Relaxed point defects in Zn2SbI (I-42d)

Each is one defect in a periodic cell, named by the atoms that it adds and removes. Nearby atoms may have rearranged, and its site needn't be the most stable one. Unless it was free, the lattice is the bulk crystal's, which may come from another functional.

One I vacancy (I11Sb12Zn24, charge +1), relaxed in r2SCAN+rVV10:
47
Lattice="3.1 -9.3001 -6.3159 3.1 9.3001 -6.3159 9.3001 -3.1 6.3159" pbc="T T T"
Sb 6.153 -3.125 -9.527
Zn 7.99 -2.054 -8.183
Zn 4.41 2 -8.199
Zn 4.708 -4.419 -7.873
I 6.221 -6.213 -6.317
Sb 9.298 -3.078 -6.282
Sb 3.134 3.046 -6.29
Zn 4.368 -7.765 -4.769
Zn 8.016 -4.674 -4.754
Zn 14.215 -4.644 -4.773
Zn 10.583 -1.455 -4.8
Zn 4.385 4.672 -4.793
Zn 4.177 -1.787 -4.485
Zn 8.24 1.822 -4.434
I 6.207 -9.293 -3.186
Sb 3.126 -6.173 -3.219
Sb 9.292 -6.191 -3.153
I 12.347 -3.096 -3.219
I 12.392 3.096 -3.161
Sb 9.293 6.185 -3.161
I 6.192 -3.125 -3.117
Sb 3.089 0.028 -3.12
Sb 9.321 -0.028 -3.112
I 6.183 3.142 -3.11
Zn 10.876 -11.127 -1.64
Zn 7.773 -7.485 -1.56
Zn 10.818 -4.897 -1.576
Zn 1.51 -1.273 -1.585
Zn 7.744 -1.281 -1.552
Zn 4.692 1.245 -1.565
Zn 4.584 -4.934 -1.536
Zn 10.877 1.254 -1.532
Zn 7.794 4.947 -1.51
Sb 12.427 -6.18 -0.067
Sb 12.377 -12.39 -0.016
I 9.315 -9.291 -0.02
Sb 6.193 -6.201 -0.025
I 3.093 -3.092 -0.008
I 9.309 -3.1 0.013
Sb 6.223 -0.002 0.026
I 9.31 3.081 0.005
Zn 11.138 -7.72 1.52
Zn 7.465 -4.649 1.564
Zn 4.944 -1.563 1.574
Zn 11.103 -1.592 1.569
Zn 7.477 1.558 1.601
I 9.315 0.011 3.149

One I vacancy (I11Sb12Zn24, charge -1), relaxed in r2SCAN+rVV10:
47
Lattice="3.1 -9.3001 -6.3159 3.1 9.3001 -6.3159 9.3001 -3.1 6.3159" pbc="T T T"
Sb 6.177 -3.02 -9.48
Sb 6.152 2.836 -9.306
Zn 4.599 -4.379 -7.994
Zn 5.047 1.102 -7.525
Zn 6.577 -1.373 -7.42
I 6.215 -6.222 -6.389
Sb 8.772 -2.72 -6.383
Sb 3.4 2.925 -6.304
Sb 9.352 3.013 -6.3
Sb 3.238 -3.1 -6.232
Zn 4.549 -0.841 -5.698
Zn 14.219 -4.721 -4.892
Zn 10.422 -1.554 -4.791
Zn 4.433 -7.75 -4.741
Zn 8.054 -4.517 -4.69
Zn 4.411 4.695 -4.719
Zn 8.303 1.725 -4.39
Sb 3.287 -0.097 -3.432
I 12.319 -3.175 -3.294
I 6.205 -9.304 -3.163
Sb 9.297 -6.211 -3.216
I 12.42 3.06 -3.144
I 6.233 3.166 -3.087
Sb 9.258 6.224 -3.106
I 6.149 -3.203 -3.031
Sb 9.336 -0.102 -2.99
Zn 1.709 -1.257 -1.746
Zn 4.611 1.197 -1.665
Zn 7.293 5.404 -1.691
Zn 7.774 -7.551 -1.639
Zn 10.932 -5.118 -1.606
Zn 10.899 -11.189 -1.541
Zn 4.636 -5.048 -1.542
Zn 7.682 -1.429 -1.527
Zn 11.079 1.074 -1.534
Sb 0.157 -0.049 -0.067
I 9.331 3.08 -0.098
I 9.363 -9.334 0.015
I 3.174 -3.114 0.002
Sb 6.198 0.019 -0.04
I 9.306 -3.133 0.069
Zn 7.508 1.63 1.452
Zn 7.417 -4.636 1.594
Zn 11.175 -1.466 1.637
Zn 4.963 -1.438 1.641
Zn 11.298 -7.793 1.751
I 9.269 -0.019 3.095

One I vacancy (I11Sb12Zn24, charge -2, atomic moments summing to 0.5 μB), relaxed in r2SCAN+rVV10:
47
Lattice="3.1 -9.3001 -6.3159 3.1 9.3001 -6.3159 9.3001 -3.1 6.3159" pbc="T T T"
Sb 6.11 2.957 -9.413
Sb 6.267 -2.931 -9.33
Zn 4.563 -4.32 -8.032
Zn 5.306 1.1 -7.608
Zn 6.447 -1.151 -7.151
I 6.207 -6.219 -6.413
Sb 8.726 -2.636 -6.427
Sb 3.123 -3.094 -6.298
Sb 3.523 2.874 -6.344
Sb 9.294 3.019 -6.347
Zn 4.759 -1.287 -5.246
Zn 4.395 -7.687 -4.781
Zn 14.283 -4.769 -4.814
Zn 8.112 -4.536 -4.813
Zn 10.435 -1.606 -4.815
Zn 4.232 4.667 -4.637
Zn 8.296 1.714 -4.407
Sb 3.256 -0.163 -3.355
Sb 9.308 -6.188 -3.257
I 12.322 -3.149 -3.31
I 6.204 -9.261 -3.241
I 6.242 3.133 -3.06
I 12.385 3.084 -3.142
Sb 9.232 6.214 -3.137
I 6.196 -3.206 -3.046
Sb 9.388 -0.1 -3.019
Zn 7.188 5.497 -1.776
Zn 7.742 -7.511 -1.697
Zn 10.931 -5.01 -1.686
Zn 1.668 -1.253 -1.663
Zn 4.6 -5.007 -1.606
Zn 4.582 1.176 -1.63
Zn 10.847 -11.208 -1.541
Zn 7.728 -1.394 -1.544
Zn 11.097 1.017 -1.465
I 9.303 -9.336 -0.048
I 3.151 -3.094 0.021
Sb 0.089 -0.039 -0.034
Sb 6.223 0.022 -0.046
I 9.447 2.958 -0.039
I 9.302 -3.136 0.061
Zn 7.544 1.59 1.48
Zn 11.2 -7.751 1.644
Zn 7.381 -4.675 1.583
Zn 11.297 -1.513 1.592
Zn 4.951 -1.441 1.596
I 9.314 -0.063 3.087

One Sb vacancy (I12Sb11Zn24, charge +3), relaxed in r2SCAN+rVV10:
47
Lattice="3.1 -9.3001 -6.3159 3.1 9.3001 -6.3159 9.3001 -3.1 6.3159" pbc="T T T"
Sb 6.315 -3.077 -9.491
Sb 6.102 3.056 -9.461
Zn 4.752 -4.267 -7.835
Zn 7.687 -1.71 -7.826
Zn 4.682 1.72 -7.802
I 6.231 -6.218 -6.309
Sb 9.239 -3.064 -6.336
Sb 3.158 -3.023 -6.306
I 6.209 0.019 -6.262
I 6.166 6.151 -6.297
Zn 10.503 -1.53 -4.77
Zn 8.005 -4.56 -4.685
Zn 4.352 -1.467 -4.679
Zn 8.029 1.596 -4.719
Zn 4.348 4.547 -4.723
Zn 4.944 -7.35 -4.276
Zn 13.634 -5.123 -4.285
I 6.273 -9.355 -3.168
Sb 9.276 -6.16 -3.167
I 12.354 -3.077 -3.179
Sb 9.292 0.022 -3.179
I 12.404 3.015 -3.185
Sb 9.32 6.069 -3.159
I 6.152 -3.07 -3.147
Sb 3.056 0.13 -3.128
I 6.18 3.099 -3.142
Zn 10.401 -10.534 -2.101
Zn 1.986 -1.857 -2.044
Zn 7.764 -7.415 -1.553
Zn 4.651 -4.951 -1.631
Zn 7.768 -1.285 -1.623
Zn 10.88 1.183 -1.594
Zn 7.647 4.956 -1.588
Zn 10.813 -4.961 -1.542
Zn 4.718 1.228 -1.549
I 9.286 3.116 -0.064
I 9.331 -9.284 -0.002
Sb 6.18 -6.178 -0.003
I 9.3 -3.112 -0.017
Sb 12.39 -0.066 0.006
Sb 6.256 -0.04 0
Zn 11.24 -7.784 1.469
Zn 7.543 -4.621 1.474
Zn 5.024 -1.654 1.517
Zn 11.018 -1.594 1.509
Zn 7.415 1.621 1.535
I 9.332 0.11 3.169

One Sb vacancy (I12Sb11Zn24, charge -3), relaxed in r2SCAN+rVV10:
47
Lattice="3.1 -9.3001 -6.3159 3.1 9.3001 -6.3159 9.3001 -3.1 6.3159" pbc="T T T"
Sb 6.177 -2.869 -9.627
I 9.355 -0.042 -9.369
Zn 4.62 -4.154 -8.034
Zn 4.645 1.939 -8.013
Zn 7.844 -1.951 -7.941
I 6.123 -6.111 -6.419
Sb 9.272 3.05 -6.356
I 12.346 -0.083 -6.264
Sb 3.187 3.174 -6.309
Sb 9.312 -3.149 -6.239
I 6.131 -0.006 -6.241
I 6.406 6.092 -6.152
Zn 3.412 -8.03 -5.527
Zn 3.41 8.101 -5.336
Zn 7.962 -4.762 -4.778
Zn 7.975 1.521 -4.758
Zn 10.542 -1.561 -4.65
Zn 4.442 4.734 -4.667
Zn 4.153 -1.525 -4.609
Sb 3.199 -6.379 -3.373
I 12.305 2.968 -3.296
I 6.136 -3.092 -3.155
Sb 9.258 -6.225 -3.124
I 12.34 -3.065 -3.104
Sb 9.226 0.001 -3.115
I 6.185 3.076 -3.07
Sb 2.848 -0.055 -2.945
Zn 4.562 -5.064 -1.648
Zn 10.79 -4.846 -1.585
Zn 7.783 -7.602 -1.52
Zn 7.657 -1.237 -1.528
Zn 4.524 1.236 -1.506
Zn 10.806 1.26 -1.537
Zn 7.865 4.975 -1.503
Zn 0.837 -0.96 -1.389
Sb 12.326 -6.178 -0.005
I 9.252 -3.061 0.031
I 9.356 3.134 0.002
Sb 6.122 0.01 0.09
Zn 7.5 1.655 1.508
Zn 11.093 -7.836 1.571
Zn 11.279 -1.494 1.63
Zn 7.292 -4.71 1.658
Zn 5.026 -1.593 1.794
I 9.351 0.173 3.013
Sb 6.444 -3.03 3.381
Zn 8.531 -2.18 4.867

One Sb vacancy (I12Sb11Zn24, charge +1), relaxed in r2SCAN+rVV10:
47
Lattice="3.1 -9.3001 -6.3159 3.1 9.3001 -6.3159 9.3001 -3.1 6.3159" pbc="T T T"
Sb 6.28 -2.859 -9.799
Sb 6.114 3.083 -9.384
Zn 4.452 -3.894 -8.31
Zn 7.667 -1.787 -7.92
Zn 4.595 1.652 -7.854
Sb 9.256 -3.125 -6.41
I 6.166 -6.153 -6.294
I 12.553 -0.207 -6.339
I 6.141 -0.064 -6.288
Sb 9.337 3.023 -6.332
Sb 3.14 3.083 -6.305
Zn 8.036 1.425 -4.822
Zn 4.494 4.621 -4.762
Zn 8.002 -4.606 -4.742
Zn 10.581 -1.699 -4.736
Zn 3.905 -1.686 -4.338
Zn 4.951 -7.311 -4.233
I 6.338 -9.332 -3.186
Sb 9.344 -6.099 -3.16
I 12.434 -3.142 -3.196
Sb 9.333 -0.075 -3.222
I 6.135 2.973 -3.162
Sb 9.35 6.011 -3.157
I 6.099 -3.068 -3.118
I 12.462 3.031 -3.109
Sb 2.668 -0.009 -2.814
Zn 7.85 -7.447 -1.602
Zn 7.778 -1.282 -1.616
Zn 10.876 1.181 -1.627
Zn 7.675 4.788 -1.62
Zn 4.633 -4.928 -1.499
Zn 10.795 -4.745 -1.547
Zn 4.495 1.145 -1.439
I 9.395 3.121 -0.085
Sb 12.364 -6.103 -0.038
Sb 6.288 0.037 -0.017
I 3.208 -3.105 0.069
I 9.272 -3.061 0.071
Zn 11.753 4.68 0.683
Zn 11.253 -7.866 1.429
Zn 5.156 -1.652 1.503
Zn 7.585 -4.83 1.597
Zn 7.491 1.63 1.582
Zn 11.19 -1.509 1.652
I 9.274 0.069 3.229
Zn 7.756 -2.052 4.796
Zn 9.885 -3.806 4.953

One Sb vacancy (I12Sb11Zn24, charge -1), relaxed in r2SCAN+rVV10:
47
Lattice="3.1 -9.3001 -6.3159 3.1 9.3001 -6.3159 9.3001 -3.1 6.3159" pbc="T T T"
Zn 6.639 -0.805 -11.279
Sb 6.281 -2.833 -9.747
Sb 6.18 2.923 -9.648
I 9.476 -0.077 -9.353
Zn 4.364 -3.793 -8.322
Zn 4.629 1.757 -7.958
Zn 7.753 -1.915 -7.853
Sb 9.253 2.98 -6.408
I 6.148 -6.213 -6.29
Sb 9.249 -3.221 -6.262
I 12.414 -0.212 -6.349
I 6.085 -0.083 -6.306
Zn 7.968 1.413 -4.854
Zn 4.414 4.705 -4.858
Zn 4.553 -7.905 -4.836
Zn 7.939 -4.731 -4.661
Zn 10.549 -1.648 -4.703
Zn 3.926 -1.698 -4.358
Sb 9.236 -0.059 -3.198
I 6.104 3.047 -3.195
Sb 9.196 6.032 -3.165
Sb 9.315 -6.197 -3.093
I 6.085 -3.088 -3.113
I 12.344 -3.12 -3.121
Sb 2.816 0.058 -2.838
Zn 4.596 -5.077 -1.7
Zn 10.825 1.25 -1.678
Zn 4.684 1.239 -1.571
Zn 7.877 -7.589 -1.496
Zn 10.723 -4.746 -1.51
Zn 7.759 -1.25 -1.501
Zn 7.677 4.773 -1.539
Zn 0.982 0.082 -0.936
I 3.141 -3.151 -0.066
Sb 12.421 0.02 -0.075
I 9.341 3.098 -0.084
Sb 12.275 -6.144 0.005
I 9.23 -3.054 0.115
Sb 6.218 0.031 0.069
Zn 11.039 -7.926 1.419
Zn 4.977 -1.634 1.549
Zn 7.542 1.665 1.549
Zn 7.355 -4.885 1.632
Zn 11.266 -1.433 1.672
I 9.308 -6.3 3.053
I 9.371 0.19 3.117
Zn 8.083 -2.623 4.593

One Sb vacancy (I12Sb11Zn24, charge +2, atomic moments summing to 0.5 μB), relaxed in r2SCAN+rVV10:
47
Lattice="3.1 -9.3001 -6.3159 3.1 9.3001 -6.3159 9.3001 -3.1 6.3159" pbc="T T T"
Sb 6.294 2.808 -9.654
Sb 6.286 -3.001 -9.544
I 9.406 -0.217 -9.415
Zn 4.771 -4.22 -7.869
Zn 4.775 1.854 -7.853
Zn 7.732 -1.753 -7.834
I 6.154 -6.167 -6.469
Sb 9.199 -3.136 -6.287
Sb 3.136 -3.015 -6.334
I 6.221 0.025 -6.288
I 6.131 6.156 -6.302
Zn 10.484 -1.53 -4.805
Zn 7.882 -4.674 -4.722
Zn 4.36 -1.441 -4.74
Zn 8.012 1.604 -4.731
Zn 4.285 4.567 -4.73
Zn 13.585 -5.059 -4.303
Zn 5.834 -6.66 -3.556
Sb 9.231 -6.208 -3.173
I 6.106 -3.068 -3.163
I 12.306 -3.06 -3.15
Sb 9.265 0.017 -3.195
Sb 3.063 0.12 -3.156
I 12.429 2.968 -3.197
I 6.148 3.109 -3.164
Sb 9.346 6.019 -3.153
Zn 10.38 -10.567 -2.061
Zn 1.989 -1.856 -2.064
Zn 7.673 -1.257 -1.678
Zn 7.645 -7.49 -1.627
Zn 4.465 -5.029 -1.611
Zn 10.778 -4.961 -1.571
Zn 10.865 1.156 -1.603
Zn 7.624 4.959 -1.587
Zn 4.612 1.304 -1.498
I 9.256 3.08 -0.053
I 9.349 -9.301 0.034
Sb 6.151 -6.167 -0.025
I 9.257 -3.102 -0.04
Sb 6.164 -0.057 -0.016
Sb 12.396 -0.08 -0.016
Zn 11.404 -7.824 1.538
Zn 7.573 -4.675 1.479
Zn 11.015 -1.619 1.482
Zn 7.368 1.572 1.516
Zn 5.005 -1.655 1.594
I 9.298 0.081 3.131

One Sb vacancy (I12Sb11Zn24, charge -2, atomic moments summing to 0.5 μB), relaxed in r2SCAN+rVV10:
47
Lattice="3.1 -9.3001 -6.3159 3.1 9.3001 -6.3159 9.3001 -3.1 6.3159" pbc="T T T"
Sb 6.232 -2.869 -9.618
I 9.381 -0.059 -9.406
Zn 4.599 -4.098 -8.048
Zn 7.911 -1.935 -7.954
Zn 4.622 1.862 -7.979
I 6.098 -6.086 -6.434
I 12.335 -0.098 -6.271
Sb 9.271 3.024 -6.339
Sb 3.186 3.173 -6.311
Sb 9.32 -3.161 -6.23
I 6.093 -0.029 -6.207
I 6.441 6.086 -6.154
Zn 3.346 -7.928 -5.611
Zn 3.29 8.002 -5.387
Zn 7.94 -4.756 -4.773
Zn 7.943 1.508 -4.746
Zn 4.477 4.731 -4.7
Zn 4.096 -1.551 -4.593
Zn 10.54 -1.572 -4.637
Sb 3.14 -6.45 -3.383
I 6.095 -3.103 -3.156
I 12.36 2.981 -3.239
Sb 9.24 -6.217 -3.124
I 12.332 -3.087 -3.088
Sb 9.227 0.002 -3.117
I 6.203 3.094 -3.071
Sb 2.833 -0.003 -2.947
Zn 4.634 -5.141 -1.727
Zn 10.754 -4.833 -1.577
Zn 7.781 -7.604 -1.521
Zn 7.664 -1.245 -1.535
Zn 4.515 1.271 -1.482
Zn 10.804 1.26 -1.536
Zn 7.912 4.97 -1.45
Zn 0.949 -0.903 -1.328
Sb 12.287 -6.182 -0.007
I 9.245 -3.046 0.043
I 9.388 3.137 0.037
Sb 6.137 0.023 0.074
Zn 11.075 -7.868 1.547
Zn 7.485 1.673 1.512
Zn 7.369 -4.735 1.634
Zn 11.23 -1.464 1.618
Zn 5.109 -1.576 1.811
I 9.348 0.2 3.03
Sb 6.5 -3.082 3.381
Zn 8.47 -2.064 4.847

One Zn vacancy (I12Sb12Zn23, charge -1, atomic moments summing to 0.5 μB), relaxed in r2SCAN+rVV10:
47
Lattice="3.1 -9.3001 -6.3159 3.1 9.3001 -6.3159 9.3001 -3.1 6.3159" pbc="T T T"
Sb 6.19 2.697 -9.828
Sb 6.156 -3.06 -9.486
I 9.299 -0.04 -9.436
Zn 7.82 -1.874 -7.959
Zn 4.672 1.827 -7.961
Zn 4.684 -4.357 -7.859
I 6.21 -6.18 -6.388
Sb 3.148 3.128 -6.362
Sb 9.254 3.063 -6.364
Sb 9.3 -3.14 -6.312
I 6.15 -0.064 -6.29
I 12.316 -0.043 -6.333
Sb 3.188 -8.842 -5.922
Zn 8.004 -4.762 -4.827
Zn 7.967 1.497 -4.798
Zn 4.354 4.756 -4.79
Zn 14.293 -4.479 -4.702
Zn 4.262 -1.609 -4.66
Zn 10.493 -1.547 -4.73
Sb 9.251 -6.245 -3.153
I 6.152 -3.161 -3.184
I 6.208 3.16 -3.193
I 12.278 -3.124 -3.111
Sb 3.075 0.042 -3.1
Sb 9.234 0.005 -3.15
Zn 4.75 -5.36 -1.993
Zn 10.893 1.267 -1.665
Zn 7.702 -7.579 -1.6
Zn 10.786 -4.978 -1.557
Zn 7.7 -1.276 -1.555
Zn 4.685 1.365 -1.596
Zn 7.82 4.95 -1.557
Zn 10.928 -11.238 -1.496
Zn 1.71 -0.861 -1.123
Sb 12.351 -6.246 0.018
I 9.292 -3.096 0.005
Sb 6.173 0.024 0.02
I 9.377 3.139 0.005
I 3.09 -3.015 0.055
Zn 7.468 -4.708 1.546
Zn 11.102 -7.866 1.564
Zn 11.174 -1.485 1.591
Zn 7.503 1.577 1.565
Zn 4.923 -1.504 1.676
I 9.306 -6.223 3.129
I 9.313 0.036 3.133
Sb 6.284 -3.115 3.158

One interstitial I atom (I13Sb12Zn24, charge +1), relaxed in r2SCAN+rVV10:
49
Lattice="3.1 -9.3001 -6.3159 3.1 9.3001 -6.3159 9.3001 -3.1 6.3159" pbc="T T T"
Sb 6.277 -3.153 -9.665
Sb 6.165 3.022 -9.5
Zn 7.975 -1.976 -8.189
Zn 4.563 -4.173 -8.086
Zn 4.642 1.638 -7.975
I 6.563 -0.096 -6.853
Sb 9.433 -3.114 -6.442
Sb 3.18 2.857 -6.263
I 6.054 -5.908 -6.161
Zn 4.938 -1.828 -5.303
Zn 14.277 -4.685 -4.876
Zn 8.157 -4.608 -4.824
Zn 10.538 -1.501 -4.839
Zn 4.468 4.499 -4.802
Zn 4.434 -7.817 -4.676
Zn 8.202 1.817 -4.641
I 4.874 0.271 -3.838
I 6.367 -9.307 -3.266
I 12.411 -3.12 -3.3
Sb 9.359 -6.14 -3.214
I 6.262 -3.212 -3.228
Sb 9.293 0.013 -3.217
I 12.357 2.874 -3.176
I 6.439 3.392 -3.193
Sb 2.315 0.191 -2.567
Zn 7.425 -1.065 -1.895
Zn 7.862 -7.483 -1.661
Zn 10.836 -4.768 -1.66
Zn 10.979 -11.021 -1.638
Zn 4.662 -5.04 -1.649
Zn 7.987 4.969 -1.601
Zn 10.884 1.016 -1.492
Zn 1.35 -1.876 -1.429
Zn 3.977 1.169 -0.869
I 9.38 -9.293 -0.061
Sb 6.329 -6.176 -0.109
Sb 12.327 -6.123 -0.086
I 9.312 -2.985 -0.089
Sb 0.106 0.027 -0.078
I 9.415 3.045 -0.082
I 3.189 -3.198 -0.019
Sb 6.121 0.106 -0.048
Zn 7.581 -4.547 1.387
Zn 7.469 1.697 1.434
Zn 11.226 -7.784 1.522
Zn 5.166 -1.53 1.637
Zn 10.92 -1.494 1.66
Sb 6.439 -3.111 3.136
I 9.194 0.193 3.066

One interstitial I atom (I13Sb12Zn24, charge -1), loosely relaxed in r2SCAN+rVV10:
49
Lattice="3.1 -9.3001 -6.3159 3.1 9.3001 -6.3159 9.3001 -3.1 6.3159" pbc="T T T"
Sb 6.21 -3.244 -9.482
I 9.268 0.021 -9.475
Zn 4.952 1.722 -8.192
Zn 7.782 -1.859 -7.995
Zn 4.878 -4.242 -7.58
Sb 3.446 2.956 -6.605
I 6.306 0.018 -6.35
Sb 9.309 -3.004 -6.301
I 6.479 -6.131 -6.185
Sb 3.253 -2.869 -6.163
Sb 3.158 8.957 -6.238
I 12.241 0.086 -6.128
Zn 4.151 -7.481 -5.337
Zn 4.339 4.52 -4.808
Zn 14.137 -4.822 -4.659
Zn 10.512 -1.407 -4.713
Zn 8.119 1.611 -4.698
Zn 8.244 -4.606 -4.619
Zn 4.392 -1.244 -4.62
Sb 3.191 -6.125 -3.429
I 6.203 -3.099 -3.216
I 12.44 -3.099 -3.238
I 6.234 3.175 -3.181
Sb 9.408 -6.294 -3.111
Sb 2.928 0.178 -3.119
Sb 9.238 0.022 -3.049
Zn 4.664 -4.976 -1.692
Zn 1.548 -1.428 -1.675
Zn 4.586 1.455 -1.714
Zn 7.772 5.186 -1.664
Zn 7.766 -7.551 -1.583
Zn 11.038 -5.024 -1.638
Zn 7.613 -1.318 -1.636
I 12.329 -9.306 -1.507
Zn 10.557 0.927 -1.068
I 9.307 -3.217 -0.211
Sb 6.019 0.034 -0.19
I 9.209 3.41 -0.205
Sb 6.204 -6.204 -0.078
I 3.141 -3.176 -0.085
Zn 11.343 -1.782 1.118
Zn 7.294 1.599 1.342
Zn 11.071 -7.566 1.546
Zn 7.495 -4.654 1.485
Zn 4.838 -1.366 1.548
I 9.614 0.3 1.482
Sb 6.193 -2.999 2.946
I 9.235 -6.163 3.074
Zn 7.894 -2.303 4.662

One interstitial Sb atom (I12Sb13Zn24, charge +1), loosely relaxed in r2SCAN+rVV10:
49
Lattice="3.1 -9.3001 -6.3159 3.1 9.3001 -6.3159 9.3001 -3.1 6.3159" pbc="T T T"
Sb 6.208 -3.039 -9.442
Sb 5.922 3.302 -9.427
Zn 7.73 -1.705 -7.888
Zn 4.616 -4.154 -7.8
Zn 4.504 1.837 -7.832
I 12.409 -0.096 -6.373
Sb 9.331 2.971 -6.381
Sb 3.119 -9.167 -6.309
Sb 9.236 -3.008 -6.294
I 6.103 0.073 -6.307
I 6.112 -6.057 -6.245
I 6.681 5.556 -5.631
Zn 14.298 -4.664 -4.798
Zn 4.283 -7.491 -4.723
Zn 7.944 -4.528 -4.7
Zn 10.502 -1.54 -4.65
Zn 8.002 1.541 -4.722
Zn 4.213 -1.372 -4.63
Zn 4.36 4.589 -4.593
I 11.999 3.007 -3.431
Sb 9.26 -6.07 -3.156
I 12.416 -3.053 -3.18
Sb 3.009 0.417 -3.239
I 6.084 -9.122 -3.131
I 6.011 -3.01 -3.086
Sb 9.171 -0.032 -3.097
I 6.253 3.078 -2.951
Zn 2.077 -3.476 -2.05
Zn 7.887 -7.514 -1.569
Zn 4.698 -5.041 -1.617
Zn 10.828 -4.828 -1.586
Zn 10.737 1.297 -1.603
Zn 7.596 -1.237 -1.507
Zn 4.636 1.428 -1.533
Zn 7.735 5.026 -1.507
Sb 2.344 -1.085 -0.989
I 9.181 -3.019 0.022
Sb 12.32 0.119 0.021
I 9.306 3.204 0.012
Sb 12.304 -6.06 0.089
Sb 6.095 0.09 0.072
Zn 10.844 -7.675 1.425
Zn 7.183 -4.506 1.449
Zn 10.813 -1.328 1.494
Zn 7.407 1.734 1.516
Zn 4.908 -1.352 1.797
Sb 6.205 -2.995 3.248
I 9.217 0.222 3.185
Zn 7.915 -1.738 4.593

One interstitial Sb atom (I12Sb13Zn24, charge +3), relaxed in r2SCAN+rVV10:
49
Lattice="3.1 -9.3001 -6.3159 3.1 9.3001 -6.3159 9.3001 -3.1 6.3159" pbc="T T T"
Sb 6.179 -3.055 -9.558
Zn 4.585 -4.297 -8.034
Zn 7.722 -1.797 -7.989
Zn 4.582 1.832 -8.022
I 6.08 -6.156 -6.371
Sb 9.24 -3.076 -6.404
I 12.352 -0.078 -6.374
I 6.18 0.033 -6.438
Zn 8.056 -4.756 -4.932
Zn 4.229 -1.615 -4.942
Zn 8.056 1.66 -4.872
Zn 4.332 -7.813 -4.782
Zn 14.253 -4.603 -4.828
Zn 10.54 -1.627 -4.793
Zn 4.333 4.707 -4.817
I 6.188 -9.329 -3.283
Sb 9.229 -6.302 -3.298
Sb 3.062 -6.233 -3.259
I 6.109 -3.25 -3.313
I 12.346 -3.089 -3.245
Sb 3.109 -0.073 -3.157
Sb 9.407 0.109 -3.208
I 6.17 3.142 -3.207
Sb 6.348 -0.285 -2.922
Zn 10.858 -4.984 -1.836
Zn 7.776 -7.641 -1.678
Zn 7.736 5.061 -1.683
Zn 4.576 -5.046 -1.611
Zn 1.525 -1.389 -1.582
Zn 4.409 1.429 -1.456
Zn 10.912 1.452 -1.539
Zn 8.397 -1.008 -1.051
Sb 6.307 -6.209 -0.155
Sb 12.25 -6.263 -0.138
I 3.117 -3.134 -0.083
Sb 12.42 0.023 -0.075
I 9.314 3.199 -0.108
I 9.436 -3.12 0.038
Sb 6.209 0.089 0.001
Zn 11.054 -7.83 1.477
Zn 7.441 -4.674 1.518
Zn 4.826 -1.613 1.466
Zn 7.704 1.685 1.497
Zn 11.245 -1.47 1.597
Sb 6.212 -3.055 3.026
I 9.314 0.007 3.05
I 9.3 -6.188 3.093
Zn 7.753 -1.824 4.628
Sb 9.303 -3.085 6.196

One interstitial Sb atom (I12Sb13Zn24, charge -1), loosely relaxed in r2SCAN+rVV10:
49
Lattice="3.1 -9.3001 -6.3159 3.1 9.3001 -6.3159 9.3001 -3.1 6.3159" pbc="T T T"
Sb 6.197 -0.18 -12.448
Sb 6.031 -3.26 -9.485
Sb 6.101 3.091 -9.479
I 9.24 -0.005 -9.437
Zn 7.555 -1.866 -7.986
Zn 4.53 1.684 -7.994
Zn 4.759 -4.515 -7.662
Sb 9.121 -3.089 -6.394
I 6.078 -0.008 -6.357
Sb 3.213 -3.064 -6.256
I 6.266 -6.303 -6.194
I 12.265 -0.037 -6.22
Zn 10.364 -1.463 -4.896
Zn 7.94 1.546 -4.879
Zn 4.427 4.807 -4.825
Zn 4.312 -7.774 -4.687
Zn 14.036 -4.808 -4.712
Zn 8.058 -4.649 -4.666
Zn 4.403 -1.616 -4.575
Sb 9.418 -6.299 -3.269
Sb 9.227 0.079 -3.256
I 6.147 3.171 -3.277
I 6.25 -3.119 -3.158
I 12.283 -3.117 -3.197
Sb 3.23 -0.024 -2.988
I 12.082 -9.249 -2.211
Zn 11.137 1.416 -2.233
Zn 4.706 -4.943 -1.752
Zn 7.648 5.129 -1.698
Zn 7.844 -7.466 -1.618
Zn 10.905 -5.111 -1.605
Zn 4.802 1.386 -1.572
Zn 10.826 -11.408 -1.413
Zn 1.679 -1.249 -1.381
Zn 8.502 -0.89 -1.014
Sb 12.572 0.399 -0.371
I 9.217 3.453 -0.298
Sb 6.167 -6.241 -0.119
I 9.297 -3.453 -0.135
Sb 6.311 0.047 -0.05
I 3.262 -3.057 0.066
Sb 10.055 0.172 0.808
Zn 11.141 -7.77 1.482
Zn 7.322 -4.619 1.465
Zn 7.768 1.559 1.486
Zn 4.992 -1.337 1.588
Zn 10.863 -1.827 1.998
I 9.415 -5.906 2.923
Sb 6.186 -3.001 3.082

One interstitial Sb atom (I12Sb13Zn24, charge -3), relaxed in r2SCAN+rVV10:
49
Lattice="3.1 -9.3001 -6.3159 3.1 9.3001 -6.3159 9.3001 -3.1 6.3159" pbc="T T T"
Sb 6.224 -3.045 -9.517
Zn 7.96 -1.878 -8.058
Zn 5.188 1.771 -8.115
Zn 4.823 -3.967 -7.629
Sb 3.521 2.55 -6.468
Sb 9.389 -3.086 -6.357
I 6.239 6.021 -6.385
I 6.467 -6.029 -6.29
I 6.477 -0.099 -6.33
Sb 3.214 9.041 -6.27
Sb 3.157 -2.789 -6.121
I 12.27 0.125 -6.083
Zn 4.039 -7.259 -5.55
Zn 10.498 -1.45 -4.765
Zn 14.072 -4.677 -4.714
Zn 8.217 -4.611 -4.663
Zn 4.455 -1.166 -4.684
Zn 2.865 4.237 -4.691
Zn 8.07 1.686 -4.592
Sb 3.286 -6.065 -3.441
I 6.26 -9.292 -3.185
Sb 9.394 -6.296 -3.159
I 6.263 -3.058 -3.223
I 12.412 -3.049 -3.247
I 6.26 3.231 -3.197
Sb 3.011 0.144 -3.087
Sb 9.332 0.051 -3.108
Zn 4.67 1.518 -1.762
Zn 10.998 -4.989 -1.681
Zn 4.752 -4.889 -1.701
Zn 7.909 5.109 -1.666
I 12.31 -9.16 -1.552
Zn 7.801 -7.54 -1.572
Zn 7.684 -1.161 -1.61
Zn 1.744 -1.434 -1.537
Zn 10.582 0.423 -0.938
I 9.206 -3.32 -0.261
Sb 6.026 0.099 -0.158
I 9.274 3.423 -0.18
Sb 6.178 -6.254 -0.077
Zn 11.029 -1.871 1.306
Zn 4.817 -1.5 1.371
Zn 7.482 -4.71 1.481
Sb 9.694 0.288 1.487
Zn 7.446 1.433 1.515
Zn 11.053 -7.5 1.662
Sb 6.23 -2.986 2.906
I 9.25 -6.125 3.161
Zn 8.049 -2.279 4.503
